Relaxed structures: TiCuAl

In TiCuAl, one Al atom in 12 was replaced by Ga or In. All runs used one cell of 36 atoms, in which the atoms and the lattice relaxed.

Ga substituting for Al in TiCuAl (Imma), 1 in 12, spin-polarized, relaxed in r2SCAN:
{"group": "C2/m", "cell": {"a": 8.565, "b": 14.837, "c": 8.579, "beta": 107.42}, "sites": [["Al", "2a", 0, 0, 0], ["Al", "4g", 0, 0.3331, 0], ["Al", "4h", 0, 0.1665, 0.5], ["Al", "4i", 0.2486, 0.5, 0.7495], ["Al", "8j", 0.2495, 0.1667, 0.7503], ["Cu", "8j", 0.0004, 0.4166, 0.2485], ["Cu", "8j", 0.0005, 0.25, 0.2505], ["Cu", "8j", 0.0013, 0.0833, 0.2507], ["Ga", "2d", 0, 0.5, 0.5], ["Ti", "4i", 0.1882, 0.5, 0.0624], ["Ti", "4i", 0.1884, 0, 0.5631], ["Ti", "8j", 0.1864, 0.3335, 0.5618], ["Ti", "8j", 0.1872, 0.1665, 0.0624]]}

Ga substituting for Al in TiCuAl (Imma), 1 in 12, spin-polarized, relaxed in PBEsol (doubtful: it relaxed to a cell whose proportions differ from the given one's by over 8%):
{"group": "C2/m", "cell": {"a": 8.53, "b": 14.665, "c": 8.546, "beta": 107.31}, "sites": [["Al", "2d", 0, 0.5, 0.5], ["Al", "4g", 0, 0.3334, 0], ["Al", "4h", 0, 0.167, 0.5], ["Al", "4i", 0.2485, 0, 0.2499], ["Al", "8j", 0.2495, 0.3332, 0.2503], ["Cu", "8j", 0.0005, 0.25, 0.7506], ["Cu", "8j", 0.0006, 0.0834, 0.7488], ["Cu", "8j", 0.0014, 0.4167, 0.7508], ["Ga", "2a", 0, 0, 0], ["Ti", "4i", 0.189, 0, 0.5623], ["Ti", "4i", 0.1893, 0.5, 0.0624], ["Ti", "8j", 0.1868, 0.1664, 0.0614], ["Ti", "8j", 0.1879, 0.3335, 0.5622]]}

In substituting for Al in TiCuAl (Imma), 1 in 12, spin-polarized, relaxed in r2SCAN:
{"group": "C2/m", "cell": {"a": 8.602, "b": 14.888, "c": 8.637, "beta": 107.2}, "sites": [["Al", "2d", 0, 0.5, 0.5], ["Al", "4g", 0, 0.333, 0], ["Al", "4h", 0, 0.169, 0.5], ["Al", "4i", 0.2461, 0.5, 0.7445], ["Al", "8j", 0.2496, 0.1662, 0.7502], ["Cu", "8j", 0.0001, 0.4166, 0.2501], ["Cu", "8j", 0.0002, 0.2502, 0.2496], ["Cu", "8j", 0.0043, 0.0841, 0.2618], ["In", "2a", 0, 0, 0], ["Ti", "4i", 0.1813, 0.5, 0.062], ["Ti", "4i", 0.1885, 0, 0.5633], ["Ti", "8j", 0.187, 0.3333, 0.5617], ["Ti", "8j", 0.1909, 0.1691, 0.0644]]}

In substituting for Al in TiCuAl (Imma), 1 in 12, spin-polarized, relaxed in PBEsol (doubtful: it relaxed to a cell whose proportions differ from the given one's by over 8%):
{"group": "C2/m", "cell": {"a": 8.565, "b": 14.71, "c": 8.605, "beta": 107.08}, "sites": [["Al", "2d", 0, 0.5, 0.5], ["Al", "4g", 0, 0.3328, 0], ["Al", "4h", 0, 0.1697, 0.5], ["Al", "4i", 0.2463, 0.5, 0.7444], ["Al", "8j", 0.2495, 0.1662, 0.7503], ["Cu", "8j", 0, 0.4166, 0.7501], ["Cu", "8j", 0.0003, 0.2501, 0.2492], ["Cu", "8j", 0.0044, 0.0839, 0.2622], ["In", "2a", 0, 0, 0], ["Ti", "4i", 0.1812, 0.5, 0.0611], ["Ti", "4i", 0.189, 0, 0.5633], ["Ti", "8j", 0.1878, 0.3334, 0.5611], ["Ti", "8j", 0.1921, 0.1693, 0.0643]]}
